Relaxed structures from a DFT study of Sb on Si's site next to interstitial H in SiGe (F-43m)

They can include metastable forms and reference structures, such as a clean host or a free molecule. Learned potentials proposed many of the starting structures, and made any amorphous part.

A periodic cell (Ge108HSbSi107, charge +1, net moment 1 μB), relaxed in HSE06:
217
Lattice="-0.0001 0 -16.6403 16.6402 0 0.0001 0 -16.6402 0" pbc="T T T"
Ge 2.769 -13.864 -16.634
Ge 8.323 -13.867 -16.638
Ge 13.864 -13.863 -16.637
Ge 5.546 -11.091 -16.635
Ge 11.091 -11.093 -16.637
Ge 16.633 -11.088 -16.631
Ge 2.766 -8.313 -16.629
Ge 8.32 -8.324 -16.637
Ge 13.864 -8.32 -16.637
Ge -0.001 0 -16.638
Ge 5.549 -0.004 -16.637
Si 1.385 -15.254 -15.251
Si 6.939 -15.259 -15.257
Si 12.493 -15.259 -15.267
Si 4.159 -12.478 -15.251
Si 9.709 -12.482 -15.252
Si 12.479 -9.709 -15.253
Si 4.159 -6.933 -15.253
Si 9.71 -6.94 -15.254
Si 15.252 -6.934 -15.253
Si 1.386 -4.162 -15.256
Si 6.941 -4.181 -15.27
Si 12.482 -4.164 -15.255
Si 4.162 -1.393 -15.255
Si 9.715 -1.394 -15.262
Si 15.256 -1.391 -15.257
Si 15.249 -12.479 -15.25
Si 1.382 -9.704 -15.248
Si 6.934 -9.709 -15.249
Ge 5.55 -13.869 -13.875
Ge 11.12 -13.87 -13.894
Ge 16.638 -13.866 -13.868
Ge 2.772 -11.091 -13.866
Ge 8.319 -11.098 -13.863
Ge 13.863 -11.093 -13.864
Ge 5.547 -8.315 -13.871
Ge 11.093 -8.326 -13.867
Ge 16.636 -8.32 -13.864
Ge 2.769 -5.552 -13.873
Ge 8.324 -5.555 -13.871
Ge 13.866 -5.55 -13.868
Ge 0 -2.778 -13.871
Ge 5.55 -2.808 -13.9
Ge 11.096 -2.779 -13.87
Ge 2.774 -0.003 -13.869
Ge 8.33 -0.009 -13.88
Ge 13.868 -0.005 -13.877
Si 4.168 -15.257 -12.491
Si 9.752 -15.267 -12.525
Si 15.241 -15.252 -12.493
Si 1.383 -12.476 -12.482
Si 6.93 -12.49 -12.481
Si 12.478 -12.482 -12.482
Si 4.155 -9.693 -12.49
Si 9.705 -9.711 -12.479
Si 15.249 -9.707 -12.481
Si 1.383 -6.933 -12.483
Si 6.935 -6.936 -12.483
Si 12.481 -6.94 -12.483
Si 4.164 -4.176 -12.497
Si 9.714 -4.173 -12.487
Si 15.256 -4.164 -12.485
Si 1.386 -1.39 -12.486
Si 6.949 -1.44 -12.533
Si 12.489 -1.394 -12.488
Ge 8.391 -13.87 -11.164
Ge 5.548 -0.078 -11.18
Ge 2.773 -13.875 -11.104
Ge 13.864 -13.867 -11.097
Ge 5.554 -11.069 -11.111
Ge 11.089 -11.098 -11.093
Ge 16.636 -11.089 -11.092
Ge 2.767 -8.314 -11.095
Ge 8.322 -8.319 -11.095
Ge 13.863 -8.324 -11.094
Ge 5.547 -5.552 -11.098
Ge 11.098 -5.555 -11.097
Ge 16.636 -5.55 -11.096
Ge 2.767 -2.799 -11.117
Ge 8.33 -2.789 -11.103
Ge 13.869 -2.782 -11.099
Ge 11.107 -0.009 -11.103
Ge 16.617 -0.008 -11.116
Si 7.2 -15.535 -9.974
Si 4.054 -12.356 -9.756
Si 12.483 -15.259 -9.713
Si 1.343 -15.236 -9.743
Si 9.707 -12.49 -9.703
Si 15.246 -12.475 -9.71
Si 1.342 -9.662 -9.71
Si 6.931 -9.696 -9.704
Si 12.476 -9.709 -9.708
Si 4.157 -6.932 -9.709
Si 9.709 -6.936 -9.709
Si 15.241 -6.927 -9.71
Si 1.383 -4.168 -9.71
Si 6.943 -4.172 -9.716
Si 12.497 -4.181 -9.714
Si 4.184 -1.433 -9.748
Si 9.76 -1.44 -9.722
Si 15.247 -1.391 -9.71
H 6.297 -14.593 -9.07
Ge 2.66 -0.116 -8.454
Ge 11.102 -13.869 -8.324
Ge 16.622 -13.865 -8.316
Ge 8.337 -11.069 -8.327
Ge 13.861 -11.091 -8.319
Ge 2.716 -11.022 -8.31
Ge 5.544 -8.311 -8.318
Ge 11.098 -8.315 -8.321
Ge 16.613 -8.294 -8.313
Ge 2.769 -5.55 -8.321
Ge 8.324 -5.552 -8.32
Ge 13.865 -5.555 -8.32
Ge 5.55 -2.797 -8.323
Ge 11.127 -2.808 -8.323
Ge 16.621 -2.792 -8.327
Ge 8.407 -0.078 -8.321
Ge 13.863 -0.004 -8.322
Ge 5.389 -13.439 -8.163
Si 6.974 -1.433 -6.957
Sb 4.099 -15.251 -6.873
Si 9.717 -15.257 -6.942
Si 15.24 -15.253 -6.932
Si 12.478 -12.478 -6.932
Si 1.337 -12.435 -6.943
Si 4.152 -9.683 -6.926
Si 9.716 -9.693 -6.929
Si 15.233 -9.69 -6.933
Si 1.378 -6.926 -6.93
Si 6.935 -6.932 -6.931
Si 12.479 -6.933 -6.933
Si 4.16 -4.172 -6.933
Si 9.723 -4.176 -6.938
Si 15.242 -4.169 -6.931
Si 1.355 -1.418 -6.922
Si 12.481 -1.393 -6.936
Si 6.982 -12.356 -6.827
Ge 16.628 -16.635 -5.547
Ge 8.331 -13.875 -5.546
Ge 13.86 -13.864 -5.543
Ge 11.093 -11.091 -5.546
Ge 16.608 -11.066 -5.534
Ge 5.536 -11.022 -5.49
Ge 2.765 -8.305 -5.538
Ge 8.321 -8.314 -5.541
Ge 13.856 -8.313 -5.54
Ge 5.548 -5.55 -5.542
Ge 11.099 -5.552 -5.542
Ge 16.635 -5.543 -5.542
Ge 2.776 -2.783 -5.55
Ge 8.343 -2.799 -5.54
Ge 13.865 -2.774 -5.545
Ge 11.096 -0.003 -5.547
Ge 2.614 -13.73 -5.388
Ge 5.68 -0.116 -5.433
Si 12.478 -15.254 -4.158
Si 9.708 -12.476 -4.156
Si 15.239 -12.475 -4.152
Si 1.381 -9.697 -4.154
Si 12.475 -9.704 -4.155
Si 4.156 -6.926 -4.151
Si 9.71 -6.933 -4.156
Si 15.25 -6.931 -4.157
Si 1.382 -4.158 -4.155
Si 6.936 -4.168 -4.157
Si 12.482 -4.162 -4.16
Si 9.713 -1.39 -4.159
Si 15.25 -1.389 -4.158
Si 1.325 -15.263 -4.098
Si 6.97 -15.236 -4.117
Si 4.169 -12.435 -4.11
Si 6.936 -9.662 -4.116
Si 4.149 -1.418 -4.129
Ge 2.774 -16.635 -2.761
Ge 5.542 -13.865 -2.755
Ge 11.094 -13.866 -2.771
Ge 8.319 -11.089 -2.769
Ge 13.858 -11.088 -2.766
Ge 11.09 -8.32 -2.769
Ge 16.634 -8.315 -2.767
Ge 8.323 -5.551 -2.769
Ge 2.769 -5.543 -2.768
Ge 13.865 -5.546 -2.771
Ge 5.554 -2.792 -2.754
Ge 11.098 -2.778 -2.773
Ge 16.638 -2.771 -2.771
Ge 8.343 -0.008 -2.751
Ge 13.865 0 -2.773
Ge 16.602 -13.855 -2.735
Ge 2.76 -11.066 -2.741
Ge 5.54 -8.294 -2.746
Si 4.159 -15.253 -1.373
Si 9.72 -15.252 -1.374
Si 15.236 -15.257 -1.369
Si 1.379 -12.475 -1.372
Si 6.937 -12.475 -1.379
Si 12.477 -12.479 -1.382
Si 4.159 -9.69 -1.366
Si 9.708 -9.707 -1.383
Si 15.25 -9.705 -1.383
Si 1.383 -6.931 -1.383
Si 6.937 -6.927 -1.374
Si 12.48 -6.934 -1.385
Si 4.158 -4.169 -1.375
Si 9.711 -4.164 -1.389
Si 15.253 -4.161 -1.386
Si 1.384 -1.389 -1.384
Si 6.937 -1.391 -1.38
Si 12.483 -1.391 -1.389
Ge 5.547 -5.555 0.002
Ge 11.094 -5.55 0.001
Ge 16.637 -5.546 0.001
Ge 2.772 -2.774 0.001
Ge 8.326 -2.782 -0.003
Ge 13.868 -2.776 -0.001
Ge 11.104 -0.005 -0.001
